Relaxed structures from a DFT study of Sc on Ga's site at the antiphase boundary on (110) in GaSb (F-43m)

They can include metastable forms, forms that only their symmetry keeps from distorting, and reference structures, such as a clean host or a free molecule. Many lattices were held, and may come from another functional. Learned potentials proposed many of the starting structures, and made any amorphous part.

A periodic cell with the fault and a point defect at one site (63 Ga, 64 Sb and 1 Sc atoms), relaxed in r2SCAN:
128
Lattice="8.673 -6.1327 0 8.673 6.1327 0 0 0 34.7238" pbc="T T T"
Ga 6.51 -3.007 1.049
Ga 10.837 -3.007 1.049
Sb 4.33 -1.488 1.043
Sb 8.673 -1.473 1.049
Sb 13.016 -1.488 1.043
Sb 8.674 4.654 1.02
Ga 6.509 3.114 1.05
Ga 10.838 3.114 1.051
Ga 8.674 -6.082 3.179
Sb 6.513 -4.531 3.219
Sb 10.835 -4.531 3.219
Ga 8.674 0.046 3.227
Ga 4.313 0.059 3.194
Ga 13.035 0.059 3.194
Sb 6.492 1.563 3.208
Sb 10.856 1.563 3.208
Ga 6.464 -2.933 5.349
Ga 10.884 -2.933 5.349
Sb 8.674 4.582 5.288
Sb 8.674 -1.459 5.411
Sb 4.306 -1.419 5.386
Sb 13.042 -1.419 5.386
Ga 6.482 3.104 5.36
Ga 10.865 3.104 5.36
Sb 6.537 1.502 7.504
Sb 10.812 1.501 7.504
Sb 2.356 1.64 7.498
Sb 14.994 1.639 7.498
Sc 8.675 -6.045 7.585
Ga 4.399 -0.059 7.693
Ga 8.674 -0.059 7.684
Ga 12.95 -0.059 7.694
Ga 4.311 -1.468 9.685
Ga 8.674 -1.479 9.66
Ga 13.037 -1.468 9.686
Ga 8.673 4.589 9.687
Sb 6.484 -2.999 9.886
Sb 10.863 -2.999 9.887
Sb 6.496 3.06 9.878
Sb 10.852 3.06 9.878
Sb 8.674 -0.076 11.932
Sb 8.674 6.029 11.95
Sb 4.311 -0.08 11.957
Sb 13.037 -0.08 11.956
Ga 2.15 1.448 11.968
Ga 6.485 1.425 11.972
Ga 10.863 1.425 11.972
Ga 15.198 1.448 11.968
Sb 6.51 -3.121 14.113
Sb 10.838 -3.121 14.113
Ga 4.328 -1.604 14.12
Ga 8.674 -1.585 14.113
Ga 13.02 -1.604 14.12
Sb 6.512 2.999 14.113
Sb 10.836 2.999 14.113
Ga 8.674 4.544 14.138
Sb 4.336 -0.061 16.28
Sb 8.674 -0.06 16.283
Sb 13.011 -0.061 16.28
Ga 2.168 1.474 16.278
Ga 6.506 1.47 16.279
Ga 10.841 1.469 16.279
Ga 15.179 1.474 16.278
Sb 8.674 6.075 16.3
Sb 6.504 -3.123 18.442
Sb 10.844 -3.123 18.442
Ga 4.336 -1.59 18.446
Ga 8.674 -1.595 18.446
Ga 13.011 -1.59 18.446
Sb 6.505 3.009 18.442
Sb 10.842 3.009 18.442
Ga 8.674 4.54 18.458
Sb 4.337 -0.052 20.61
Sb 8.674 -0.053 20.608
Sb 13.01 -0.052 20.61
Ga 2.169 1.48 20.608
Ga 6.505 1.479 20.608
Ga 10.842 1.48 20.608
Ga 15.178 1.48 20.608
Sb 8.674 6.081 20.617
Sb 6.505 -3.135 22.781
Sb 10.842 -3.135 22.781
Ga 4.336 -1.61 22.759
Ga 8.674 -1.609 22.758
Ga 13.011 -1.61 22.758
Sb 6.506 2.997 22.781
Sb 10.841 2.997 22.782
Ga 8.673 4.523 22.762
Sb 8.673 -6.099 24.859
Sb 4.336 0.033 24.859
Sb 8.673 0.034 24.859
Sb 13.01 0.033 24.859
Ga 6.505 -4.547 25.043
Ga 10.842 -4.547 25.043
Ga 6.505 1.584 25.043
Ga 10.842 1.584 25.043
Ga 6.504 -3.12 27.009
Ga 10.842 -3.12 27.009
Ga 6.504 3.012 27.009
Ga 10.842 3.012 27.009
Sb 4.336 -1.568 27.193
Sb 8.673 -1.569 27.193
Sb 13.01 -1.568 27.193
Sb 8.673 4.563 27.19
Ga 8.673 -6.059 29.287
Sb 6.505 -4.533 29.27
Sb 10.841 -4.533 29.27
Ga 4.336 0.074 29.293
Ga 8.673 0.072 29.295
Ga 13.01 0.074 29.293
Sb 6.505 1.598 29.27
Sb 10.841 1.598 29.27
Ga 6.504 -3.018 31.444
Ga 10.843 -3.018 31.444
Sb 4.336 -1.485 31.441
Sb 8.673 -1.488 31.442
Sb 13.01 -1.485 31.441
Ga 6.504 3.114 31.444
Ga 10.843 3.114 31.444
Sb 8.673 4.645 31.431
Ga 8.673 -6.078 33.586
Sb 6.505 -4.547 33.611
Sb 10.842 -4.547 33.611
Ga 4.335 0.051 33.605
Ga 8.673 0.052 33.604
Ga 13.011 0.051 33.605
Sb 6.505 1.582 33.609
Sb 10.841 1.582 33.609

A periodic cell with the fault and a point defect at one site (63 Ga, 64 Sb and 1 Sc atoms), relaxed in r2SCAN:
128
Lattice="8.673 -6.1327 0 8.673 6.1327 0 0 0 34.7238" pbc="T T T"
Ga 6.529 -3.008 1.034
Ga 10.843 -3.014 1.012
Sb 4.353 -1.499 1.033
Sb 8.682 -1.466 1.045
Sb 13.003 -1.466 1.046
Ga 6.483 3.124 1.034
Sb 8.659 4.634 1.035
Ga 10.843 3.12 1.058
Sb 2.17 1.522 3.127
Ga 8.662 -6.109 3.199
Sb 6.53 -4.517 3.211
Ga 4.349 0.023 3.198
Ga 8.644 0.094 3.201
Ga 13.042 0.094 3.202
Sb 6.482 1.615 3.212
Sb 10.843 1.589 3.228
Ga 6.466 -2.98 5.388
Sc 10.843 -2.999 5.441
Sb 4.312 -1.458 5.41
Sb 8.557 -1.366 5.405
Sb 13.128 -1.367 5.405
Ga 10.843 3.134 5.39
Ga 6.547 3.154 5.388
Sb 8.702 4.674 5.411
Sb 6.521 -4.609 7.518
Sb 6.491 1.524 7.516
Sb 10.842 1.496 7.5
Ga 4.375 -0.107 7.718
Ga 8.645 -0.023 7.705
Ga 13.039 -0.023 7.704
Sb 2.17 1.388 7.667
Ga 8.637 6.026 7.719
Ga 4.369 -1.52 9.685
Ga 8.681 -1.471 9.665
Ga 13.004 -1.472 9.664
Ga 8.643 4.613 9.686
Sb 10.842 3.098 9.837
Sb 6.539 -3.047 9.875
Sb 10.842 -3.031 9.903
Sb 6.474 3.086 9.875
Sb 4.331 -0.08 11.934
Sb 8.678 -0.064 11.932
Sb 13.007 -0.066 11.932
Sb 8.681 6.052 11.934
Ga 6.496 1.442 11.968
Ga 15.189 1.441 11.968
Ga 2.17 1.457 11.992
Ga 10.843 1.466 11.95
Sb 6.508 -3.118 14.107
Sb 10.842 -3.117 14.132
Ga 4.336 -1.59 14.11
Ga 8.675 -1.583 14.107
Ga 13.01 -1.583 14.107
Sb 6.504 3.015 14.107
Sb 10.843 3.012 14.108
Ga 8.676 4.543 14.111
Sb 4.338 -0.055 16.276
Sb 8.672 -0.053 16.274
Sb 13.012 -0.053 16.275
Ga 2.169 1.476 16.288
Ga 6.504 1.48 16.273
Ga 10.842 1.476 16.271
Ga 15.18 1.48 16.272
Sb 8.673 6.078 16.276
Sb 6.506 -3.12 18.437
Sb 10.842 -3.118 18.445
Ga 4.337 -1.588 18.44
Ga 8.673 -1.587 18.439
Ga 13.01 -1.587 18.44
Sb 6.504 3.013 18.437
Sb 10.842 3.013 18.434
Ga 8.673 4.544 18.439
Sb 4.336 -0.051 20.604
Sb 8.673 -0.049 20.603
Sb 13.01 -0.049 20.604
Ga 2.168 1.482 20.607
Ga 6.504 1.483 20.603
Ga 10.841 1.483 20.601
Ga 15.179 1.483 20.603
Sb 8.673 6.082 20.604
Sb 6.506 -3.134 22.776
Sb 10.841 -3.133 22.777
Ga 4.337 -1.608 22.753
Ga 8.673 -1.607 22.752
Ga 13.01 -1.607 22.753
Sb 6.504 2.999 22.776
Sb 10.841 2.998 22.776
Ga 8.673 4.525 22.753
Sb 8.673 -6.099 24.853
Sb 4.336 0.034 24.853
Sb 8.673 0.035 24.853
Sb 13.01 0.035 24.853
Ga 6.506 -4.547 25.038
Ga 10.841 -4.546 25.036
Ga 6.504 1.586 25.038
Ga 10.842 1.586 25.038
Ga 6.505 -3.119 27.003
Ga 10.841 -3.118 26.998
Ga 6.504 3.014 27.003
Ga 10.842 3.013 27.005
Sb 4.337 -1.568 27.188
Sb 8.673 -1.567 27.188
Sb 13.009 -1.567 27.188
Sb 8.673 4.565 27.188
Ga 8.673 -6.059 29.288
Sb 6.506 -4.531 29.265
Sb 10.841 -4.533 29.255
Ga 4.337 0.075 29.288
Ga 8.672 0.076 29.289
Ga 13.011 0.076 29.289
Sb 6.504 1.602 29.265
Sb 10.841 1.6 29.266
Ga 6.507 -3.016 31.439
Ga 10.842 -3.013 31.421
Sb 4.337 -1.486 31.436
Sb 8.674 -1.481 31.438
Sb 13.009 -1.48 31.438
Ga 6.503 3.117 31.44
Ga 10.842 3.117 31.439
Sb 8.673 4.647 31.437
Ga 8.677 -6.083 33.601
Sb 6.511 -4.551 33.603
Sb 10.842 -4.546 33.579
Ga 4.335 0.05 33.6
Ga 8.677 0.06 33.602
Ga 13.007 0.06 33.603
Sb 6.5 1.581 33.603
Sb 10.842 1.594 33.609

A periodic cell with the fault and a point defect at one site (63 Ga, 64 Sb and 1 Sc atoms), relaxed in r2SCAN:
128
Lattice="8.673 -6.1327 0 8.673 6.1327 0 0 0 34.7238" pbc="T T T"
Sb 8.674 4.569 0.934
Ga 6.477 -2.976 1.038
Ga 10.871 -2.976 1.038
Sb 4.315 -1.455 1.042
Sb 13.033 -1.455 1.042
Ga 6.488 3.082 1.029
Ga 10.86 3.081 1.029
Sb 8.674 -1.479 1.059
Sb 6.394 -4.453 3.236
Sb 10.955 -4.453 3.236
Ga 8.674 0.045 3.235
Ga 4.375 0.061 3.233
Ga 12.974 0.061 3.233
Sb 6.529 1.588 3.236
Sb 10.819 1.588 3.237
Sc 8.675 -6.098 3.253
Ga 6.472 -2.951 5.415
Ga 10.876 -2.95 5.415
Sb 8.674 -1.464 5.417
Sb 4.312 -1.433 5.436
Sb 13.037 -1.433 5.436
Ga 6.485 3.099 5.432
Ga 10.864 3.099 5.432
Sb 8.674 4.569 5.564
Sb 2.162 1.513 7.51
Sb 6.485 1.467 7.53
Sb 10.863 1.467 7.53
Sb 15.186 1.513 7.51
Ga 4.307 -0.056 7.715
Ga 8.674 -0.063 7.686
Ga 13.041 -0.056 7.715
Ga 8.674 6.085 7.755
Ga 4.328 -1.49 9.673
Ga 8.674 -1.476 9.665
Ga 13.021 -1.491 9.673
Ga 8.674 4.656 9.71
Sb 6.507 -3.028 9.851
Sb 10.841 -3.029 9.851
Sb 6.511 3.091 9.852
Sb 10.837 3.091 9.852
Sb 4.337 -0.068 11.93
Sb 8.674 -0.07 11.931
Sb 13.011 -0.068 11.93
Ga 2.171 1.461 11.954
Ga 6.508 1.456 11.956
Ga 10.84 1.455 11.956
Ga 15.177 1.461 11.954
Sb 8.674 6.069 11.961
Sb 6.504 -3.114 14.104
Sb 10.844 -3.114 14.104
Ga 4.337 -1.581 14.107
Ga 8.674 -1.585 14.106
Ga 13.011 -1.581 14.107
Sb 6.505 3.017 14.104
Sb 10.843 3.017 14.104
Ga 8.674 4.547 14.125
Sb 4.337 -0.05 16.273
Sb 8.674 -0.05 16.27
Sb 13.011 -0.05 16.273
Ga 2.17 1.482 16.269
Ga 6.505 1.481 16.269
Ga 10.842 1.481 16.269
Ga 15.178 1.482 16.269
Sb 8.674 6.084 16.282
Sb 6.505 -3.116 18.433
Sb 10.842 -3.116 18.433
Ga 4.337 -1.585 18.438
Ga 8.674 -1.584 18.435
Ga 13.011 -1.585 18.438
Sb 6.506 3.016 18.433
Sb 10.842 3.016 18.433
Ga 8.674 4.548 18.441
Sb 4.337 -0.047 20.601
Sb 8.674 -0.048 20.6
Sb 13.011 -0.047 20.601
Ga 2.169 1.486 20.598
Ga 6.505 1.485 20.598
Ga 10.842 1.485 20.598
Ga 15.179 1.486 20.598
Sb 8.674 6.086 20.601
Ga 4.336 -1.607 22.749
Ga 8.674 -1.606 22.749
Ga 13.011 -1.607 22.749
Ga 8.674 4.526 22.746
Sb 6.505 -3.132 22.773
Sb 10.842 -3.132 22.773
Sb 6.506 2.999 22.772
Sb 10.842 2.999 22.772
Sb 8.674 -6.097 24.843
Sb 4.336 0.034 24.85
Sb 13.011 0.034 24.85
Sb 8.674 0.034 24.851
Ga 6.505 -4.547 25.033
Ga 10.842 -4.547 25.033
Ga 6.505 1.584 25.033
Ga 10.842 1.585 25.033
Ga 6.504 -3.121 27.001
Ga 10.843 -3.121 27.001
Ga 6.504 3.011 27
Ga 10.843 3.011 27
Sb 4.336 -1.569 27.183
Sb 8.674 -1.572 27.184
Sb 13.011 -1.569 27.183
Sb 8.674 4.562 27.171
Ga 8.674 -6.06 29.263
Sb 6.506 -4.533 29.262
Sb 10.842 -4.534 29.262
Ga 4.335 0.071 29.285
Ga 8.674 0.069 29.285
Ga 13.012 0.071 29.285
Sb 6.506 1.594 29.26
Sb 10.841 1.594 29.26
Ga 6.508 -3.017 31.438
Ga 10.839 -3.017 31.438
Sb 4.331 -1.495 31.43
Sb 8.674 -1.483 31.437
Sb 13.016 -1.495 31.43
Ga 6.508 3.106 31.435
Ga 10.839 3.106 31.435
Sb 8.674 4.644 31.403
Ga 8.674 -6.086 33.558
Sb 6.512 -4.54 33.608
Sb 10.835 -4.54 33.608
Ga 4.315 0.049 33.585
Ga 8.674 0.045 33.611
Ga 13.033 0.049 33.585
Sb 6.489 1.558 33.592
Sb 10.858 1.557 33.592

A periodic cell with the fault and a point defect at one site (63 Ga, 64 Sb and 1 Sc atoms), relaxed in r2SCAN:
128
Lattice="8.673 -6.1327 0 8.673 6.1327 0 0 0 34.7238" pbc="T T T"
Ga 6.472 -3.004 1.069
Sc 10.843 -3.032 1.079
Sb 4.317 -1.477 1.066
Sb 8.564 -1.384 1.065
Sb 13.12 -1.385 1.064
Ga 6.54 3.131 1.069
Ga 10.844 3.114 1.069
Sb 8.698 4.654 1.066
Sb 10.843 1.586 3.244
Sb 6.53 -4.521 3.261
Ga 4.358 0.009 3.277
Ga 17.326 0.009 3.276
Ga 8.644 0.09 3.263
Ga 13.041 0.09 3.262
Sb 6.482 1.611 3.26
Sb 2.169 1.491 3.389
Ga 6.532 -2.995 5.428
Sb 4.358 -1.494 5.45
Sb 13.006 -1.451 5.429
Sb 8.68 -1.45 5.431
Ga 6.483 3.136 5.427
Ga 10.843 3.137 5.4
Sb 8.655 4.639 5.449
Ga 10.842 -2.988 5.456
Sb 2.169 1.506 7.544
Sb 6.499 1.49 7.521
Sb 10.843 1.503 7.511
Sb 15.187 1.49 7.52
Ga 4.333 -0.057 7.7
Ga 8.678 -0.051 7.698
Ga 13.008 -0.05 7.697
Ga 8.679 6.074 7.701
Ga 4.336 -1.484 9.666
Ga 8.677 -1.479 9.666
Ga 13.009 -1.479 9.664
Ga 8.677 4.649 9.668
Sb 6.508 -3.032 9.849
Sb 6.504 3.101 9.849
Sb 10.843 -3.031 9.874
Sb 10.843 3.097 9.851
Sb 4.338 -0.068 11.928
Sb 8.672 -0.066 11.928
Sb 13.012 -0.067 11.927
Sb 8.674 6.065 11.929
Ga 2.169 1.457 11.966
Ga 6.504 1.461 11.951
Ga 10.842 1.456 11.952
Ga 15.18 1.461 11.951
Sb 6.506 -3.115 14.1
Sb 10.842 -3.114 14.108
Ga 4.337 -1.583 14.103
Ga 8.673 -1.582 14.103
Ga 13.01 -1.581 14.103
Sb 6.504 3.018 14.101
Sb 10.842 3.018 14.099
Ga 8.673 4.55 14.102
Sb 4.336 -0.051 16.269
Sb 8.673 -0.05 16.268
Sb 13.01 -0.05 16.268
Ga 2.168 1.481 16.268
Ga 6.504 1.481 16.265
Ga 10.841 1.482 16.264
Ga 15.178 1.481 16.265
Sb 8.673 6.081 16.268
Sb 6.505 -3.117 18.428
Sb 10.841 -3.116 18.428
Ga 4.337 -1.585 18.433
Ga 8.673 -1.584 18.432
Ga 13.009 -1.584 18.433
Sb 6.504 3.016 18.428
Sb 10.841 3.016 18.429
Ga 8.672 4.547 18.432
Sb 4.336 -0.049 20.597
Sb 8.673 -0.047 20.596
Sb 13.01 -0.047 20.597
Ga 2.168 1.484 20.59
Ga 6.504 1.485 20.594
Ga 10.841 1.485 20.595
Ga 15.179 1.485 20.594
Sb 8.673 6.084 20.596
Ga 4.337 -1.608 22.746
Ga 8.673 -1.607 22.744
Ga 13.01 -1.606 22.745
Ga 8.673 4.525 22.744
Sb 6.505 -3.134 22.768
Sb 10.841 -3.132 22.759
Sb 6.504 2.999 22.768
Sb 10.841 2.999 22.77
Sb 8.673 -6.1 24.845
Sb 4.337 0.034 24.846
Sb 8.672 0.035 24.846
Sb 13.011 0.035 24.846
Ga 6.506 -4.546 25.03
Ga 10.841 -4.547 25.015
Ga 6.504 1.587 25.03
Ga 10.842 1.584 25.031
Ga 6.508 -3.12 26.997
Ga 10.842 -3.116 26.973
Ga 6.502 3.013 26.997
Ga 10.842 3.011 26.997
Sb 4.337 -1.572 27.179
Sb 8.675 -1.566 27.181
Sb 13.009 -1.565 27.181
Sb 8.674 4.56 27.178
Sb 10.842 -4.534 29.223
Ga 8.677 -6.067 29.281
Sb 6.513 -4.54 29.255
Ga 4.334 0.067 29.281
Ga 8.676 0.078 29.283
Ga 13.008 0.078 29.284
Sb 6.498 1.593 29.255
Sb 10.842 1.606 29.262
Ga 6.531 -3.017 31.42
Ga 10.842 -3.022 31.389
Sb 4.354 -1.51 31.42
Sb 8.682 -1.472 31.435
Sb 13.002 -1.473 31.436
Ga 6.481 3.115 31.421
Ga 10.842 3.111 31.447
Sb 8.657 4.623 31.42
Sb 2.169 1.5 33.489
Ga 8.655 -6.118 33.583
Sb 6.529 -4.52 33.6
Ga 4.356 0.015 33.583
Ga 8.645 0.092 33.591
Ga 13.041 0.091 33.592
Sb 6.483 1.613 33.603
Sb 10.843 1.588 33.619
